Relaxed structures from a DFT study of MoO(OH)Cl2 adsorbed on Mo(110)

They can include metastable forms and reference structures, such as a clean host or a free molecule. Learned potentials proposed many of the starting structures, and made any amorphous part.

A slab (Cl2HMo65O2), relaxed in rev-vdW-DF2 with the first 32 atoms held:
70
Lattice="10.9074 0 0 -3.6358 10.2836 0 0 0 22.5" pbc="T T F"
Mo 0 0 6
Mo 2.727 0 6
Mo 5.454 0 6
Mo 8.181 0 6
Mo -0.909 2.571 6
Mo 1.818 2.571 6
Mo 4.545 2.571 6
Mo 7.272 2.571 6
Mo -1.818 5.142 6
Mo 0.909 5.142 6
Mo 3.636 5.142 6
Mo 6.363 5.142 6
Mo -2.727 7.713 6
Mo 0 7.713 6
Mo 2.727 7.713 6
Mo 5.454 7.713 6
Mo 0.909 1.285 8.226
Mo 3.636 1.285 8.226
Mo 6.363 1.285 8.226
Mo 9.089 1.285 8.226
Mo 0 3.856 8.226
Mo 2.727 3.856 8.226
Mo 5.454 3.856 8.226
Mo 8.181 3.856 8.226
Mo -0.909 6.427 8.226
Mo 1.818 6.427 8.226
Mo 4.545 6.427 8.226
Mo 7.272 6.427 8.226
Mo -1.818 8.998 8.226
Mo 0.909 8.998 8.226
Mo 3.636 8.998 8.226
Mo 6.363 8.998 8.226
Mo 5.468 0.015 10.443
Mo 4.535 2.575 10.437
Mo 0.858 5.096 10.414
Mo 3.651 5.141 10.442
Mo 2.76 7.756 10.443
Mo 8.201 0.005 10.469
Mo 9.992 2.545 10.468
Mo 1.811 2.565 10.461
Mo 7.272 2.58 10.472
Mo 9.075 5.131 10.468
Mo 6.342 5.164 10.465
Mo -2.704 7.702 10.499
Mo 0.007 7.694 10.482
Mo 5.456 7.716 10.473
Mo -3.631 10.274 10.462
Mo -0.901 10.263 10.484
Mo 6.363 1.326 12.541
Mo 1.864 6.34 12.475
Mo 0.91 1.256 12.611
Mo 3.647 1.326 12.602
Mo 9.104 1.28 12.602
Mo 2.753 3.787 12.594
Mo 0.029 3.859 12.629
Mo 5.414 3.884 12.605
Mo 8.174 3.862 12.573
Mo 7.233 6.423 12.613
Mo 3.652 8.99 12.645
Mo 6.357 8.99 12.613
Mo -1.859 9.033 12.677
Mo 0.896 9.118 12.704
Mo -0.972 6.41 12.764
Mo 4.562 6.356 12.8
O -0.505 8.118 14.003
O 2.311 9.001 14.427
Mo 1.311 7.138 14.534
Cl -0.252 5.219 14.944
H 2.3 9.678 15.129
Cl 3.608 6.385 15.211

A slab (Cl2HMo65O2), relaxed in rev-vdW-DF2 with the first 32 atoms held:
70
Lattice="10.9074 0 0 -3.6358 10.2836 0 0 0 22.5" pbc="T T F"
Mo 0 0 6
Mo 2.727 0 6
Mo 5.454 0 6
Mo 8.181 0 6
Mo -0.909 2.571 6
Mo 1.818 2.571 6
Mo 4.545 2.571 6
Mo 7.272 2.571 6
Mo -1.818 5.142 6
Mo 0.909 5.142 6
Mo 3.636 5.142 6
Mo 6.363 5.142 6
Mo -2.727 7.713 6
Mo 0 7.713 6
Mo 2.727 7.713 6
Mo 5.454 7.713 6
Mo 0.909 1.285 8.226
Mo 3.636 1.285 8.226
Mo 6.363 1.285 8.226
Mo 9.089 1.285 8.226
Mo 0 3.856 8.226
Mo 2.727 3.856 8.226
Mo 5.454 3.856 8.226
Mo 8.181 3.856 8.226
Mo -0.909 6.427 8.226
Mo 1.818 6.427 8.226
Mo 4.545 6.427 8.226
Mo 7.272 6.427 8.226
Mo -1.818 8.998 8.226
Mo 0.909 8.998 8.226
Mo 3.636 8.998 8.226
Mo 6.363 8.998 8.226
Mo 2.747 0.037 10.424
Mo 5.467 0.014 10.442
Mo 1.816 2.583 10.449
Mo 0.007 -0.001 10.481
Mo -0.902 2.559 10.48
Mo 4.554 2.577 10.476
Mo 7.285 2.559 10.46
Mo 0.917 5.142 10.457
Mo 6.358 5.122 10.466
Mo 9.069 5.125 10.486
Mo 3.621 5.151 10.469
Mo -0.001 7.73 10.451
Mo 2.711 7.722 10.456
Mo 5.455 7.716 10.466
Mo 8.18 7.689 10.472
Mo 4.549 10.278 10.452
Mo 3.663 1.297 12.548
Mo 6.402 1.304 12.606
Mo 9.085 1.291 12.613
Mo 0.1 3.738 12.601
Mo 2.723 3.865 12.618
Mo 5.483 3.866 12.587
Mo -0.858 6.325 12.638
Mo 4.488 6.41 12.565
Mo 0.948 8.983 12.617
Mo 3.624 8.992 12.595
Mo -1.789 9.059 12.588
Mo 0.893 1.258 12.712
Mo 8.211 3.9 12.713
Mo 1.795 6.372 12.668
Mo 7.233 6.463 12.711
Mo 6.237 9.001 12.662
O 8.607 5.59 14.04
Mo -2.069 7.675 14.518
O 6.737 7.787 14.455
Cl 0.482 7.467 14.764
Cl -2.08 10.205 14.949
H 6.087 7.533 15.137

A slab (Cl2HMo65O2), relaxed in rev-vdW-DF2 with the first 32 atoms held:
70
Lattice="10.9074 0 0 -3.6358 10.2836 0 0 0 22.5" pbc="T T F"
Mo 0 0 6
Mo 2.727 0 6
Mo 5.454 0 6
Mo 8.181 0 6
Mo -0.909 2.571 6
Mo 1.818 2.571 6
Mo 4.545 2.571 6
Mo 7.272 2.571 6
Mo -1.818 5.142 6
Mo 0.909 5.142 6
Mo 3.636 5.142 6
Mo 6.363 5.142 6
Mo -2.727 7.713 6
Mo 0 7.713 6
Mo 2.727 7.713 6
Mo 5.454 7.713 6
Mo 0.909 1.285 8.226
Mo 3.636 1.285 8.226
Mo 6.363 1.285 8.226
Mo 9.089 1.285 8.226
Mo 0 3.856 8.226
Mo 2.727 3.856 8.226
Mo 5.454 3.856 8.226
Mo 8.181 3.856 8.226
Mo -0.909 6.427 8.226
Mo 1.818 6.427 8.226
Mo 4.545 6.427 8.226
Mo 7.272 6.427 8.226
Mo -1.818 8.998 8.226
Mo 0.909 8.998 8.226
Mo 3.636 8.998 8.226
Mo 6.363 8.998 8.226
Mo 0.933 5.171 10.442
Mo 9.076 5.151 10.438
Mo -2.716 7.704 10.441
Mo 2.73 0.011 10.477
Mo 5.443 0.013 10.463
Mo 9.992 2.531 10.472
Mo 1.815 2.577 10.462
Mo 4.54 2.575 10.482
Mo 7.271 2.559 10.471
Mo 6.371 5.129 10.451
Mo 3.653 5.152 10.467
Mo 0.01 7.721 10.451
Mo 2.725 7.729 10.472
Mo 5.456 7.708 10.48
Mo 4.522 10.282 10.468
Mo 7.252 10.267 10.461
Mo -0.023 3.939 12.526
Mo 6.365 1.29 12.624
Mo 5.479 3.858 12.616
Mo 8.133 3.898 12.632
Mo 4.567 6.426 12.566
Mo 7.253 6.437 12.605
Mo -0.97 6.46 12.628
Mo 1.8 6.459 12.627
Mo -1.809 8.925 12.571
Mo 0.911 8.999 12.623
Mo 3.633 9.034 12.595
Mo 6.365 8.972 12.567
Mo 0.954 1.236 12.703
Mo 3.681 1.226 12.698
Mo 9.124 1.336 12.724
Mo 2.763 3.847 12.671
O -0.417 1.418 14.294
O 2.335 1.415 14.477
Mo 0.855 2.981 14.562
Cl -1.125 4.612 14.729
Cl 2.365 4.991 14.9
H 2.281 0.649 15.085

A slab (Cl2HMo65O2), relaxed in rev-vdW-DF2 with the first 32 atoms held:
70
Lattice="10.9074 0 0 -3.6358 10.2836 0 0 0 22.5" pbc="T T F"
Mo 0 0 6
Mo 2.727 0 6
Mo 5.454 0 6
Mo 8.181 0 6
Mo -0.909 2.571 6
Mo 1.818 2.571 6
Mo 4.545 2.571 6
Mo 7.272 2.571 6
Mo -1.818 5.142 6
Mo 0.909 5.142 6
Mo 3.636 5.142 6
Mo 6.363 5.142 6
Mo -2.727 7.713 6
Mo 0 7.713 6
Mo 2.727 7.713 6
Mo 5.454 7.713 6
Mo 0.909 1.285 8.226
Mo 3.636 1.285 8.226
Mo 6.363 1.285 8.226
Mo 9.089 1.285 8.226
Mo 0 3.856 8.226
Mo 2.727 3.856 8.226
Mo 5.454 3.856 8.226
Mo 8.181 3.856 8.226
Mo -0.909 6.427 8.226
Mo 1.818 6.427 8.226
Mo 4.545 6.427 8.226
Mo 7.272 6.427 8.226
Mo -1.818 8.998 8.226
Mo 0.909 8.998 8.226
Mo 3.636 8.998 8.226
Mo 6.363 8.998 8.226
Mo 9.083 5.143 10.447
Mo 0.937 5.157 10.44
Mo -2.718 7.699 10.439
Mo 0.004 7.722 10.443
Mo 2.729 0.009 10.471
Mo 5.443 0.015 10.461
Mo 8.16 0.002 10.468
Mo 9.996 2.538 10.48
Mo 1.817 2.583 10.467
Mo 4.531 2.584 10.493
Mo 7.267 2.563 10.469
Mo 3.659 5.15 10.463
Mo 6.373 5.127 10.459
Mo 2.726 7.726 10.47
Mo 5.458 7.705 10.48
Mo 7.251 10.267 10.456
Mo 6.364 1.29 12.625
Mo 0.014 3.948 12.566
Mo 5.47 3.862 12.614
Mo 8.153 3.894 12.637
Mo 4.554 6.423 12.578
Mo 7.256 6.433 12.605
Mo -0.953 6.466 12.619
Mo 1.829 6.475 12.557
Mo -1.801 8.908 12.566
Mo 0.91 9.013 12.621
Mo 3.633 9.032 12.593
Mo 6.362 8.954 12.561
Mo 0.942 1.217 12.674
Mo 3.676 1.223 12.678
Mo 9.1 1.336 12.709
Mo 2.73 3.875 12.753
O 10.435 1.312 14.275
O 2.31 1.304 14.452
Mo 0.823 2.84 14.6
Cl -1.087 4.524 14.787
H 2.287 0.519 15.036
Cl 2.591 4.405 15.221

A slab (Cl2HMo65O2), relaxed in rev-vdW-DF2 with the first 32 atoms held:
70
Lattice="10.9074 0 0 -3.6358 10.2836 0 0 0 22.5" pbc="T T F"
Mo 0 0 6
Mo 2.727 0 6
Mo 5.454 0 6
Mo 8.181 0 6
Mo -0.909 2.571 6
Mo 1.818 2.571 6
Mo 4.545 2.571 6
Mo 7.272 2.571 6
Mo -1.818 5.142 6
Mo 0.909 5.142 6
Mo 3.636 5.142 6
Mo 6.363 5.142 6
Mo -2.727 7.713 6
Mo 0 7.713 6
Mo 2.727 7.713 6
Mo 5.454 7.713 6
Mo 0.909 1.285 8.226
Mo 3.636 1.285 8.226
Mo 6.363 1.285 8.226
Mo 9.089 1.285 8.226
Mo 0 3.856 8.226
Mo 2.727 3.856 8.226
Mo 5.454 3.856 8.226
Mo 8.181 3.856 8.226
Mo -0.909 6.427 8.226
Mo 1.818 6.427 8.226
Mo 4.545 6.427 8.226
Mo 7.272 6.427 8.226
Mo -1.818 8.998 8.226
Mo 0.909 8.998 8.226
Mo 3.636 8.998 8.226
Mo 6.363 8.998 8.226
Mo 6.379 5.166 10.445
Mo -0.936 10.238 10.423
Mo 5.439 0 10.474
Mo 8.157 0.018 10.473
Mo 10.901 0.006 10.464
Mo 1.826 2.569 10.459
Mo 4.566 2.576 10.45
Mo 7.261 2.599 10.467
Mo 9.997 2.573 10.451
Mo -1.804 5.146 10.465
Mo 0.929 5.135 10.468
Mo 3.661 5.118 10.479
Mo 0.002 7.71 10.478
Mo 2.724 7.708 10.453
Mo 5.445 7.723 10.457
Mo 8.163 7.703 10.463
Mo 0.834 1.319 12.583
Mo 3.549 1.269 12.559
Mo 9.069 1.292 12.609
Mo -0.002 3.856 12.592
Mo 8.209 3.861 12.585
Mo -0.903 6.414 12.59
Mo 1.827 6.424 12.602
Mo 4.541 6.475 12.573
Mo 7.288 6.456 12.577
Mo 0.981 8.93 12.624
Mo -1.847 9.048 12.617
Mo 3.634 8.996 12.606
Mo 6.378 9.009 12.609
Mo 2.744 3.827 12.725
Mo 5.499 3.939 12.724
Mo 6.407 1.255 12.823
Mo 4.498 2.334 14.641
Cl -0.244 9.924 14.584
O 6.031 1.256 14.748
O 5.568 4.062 14.826
Cl 2.555 3.718 15.272
H 5.107 4.809 15.26
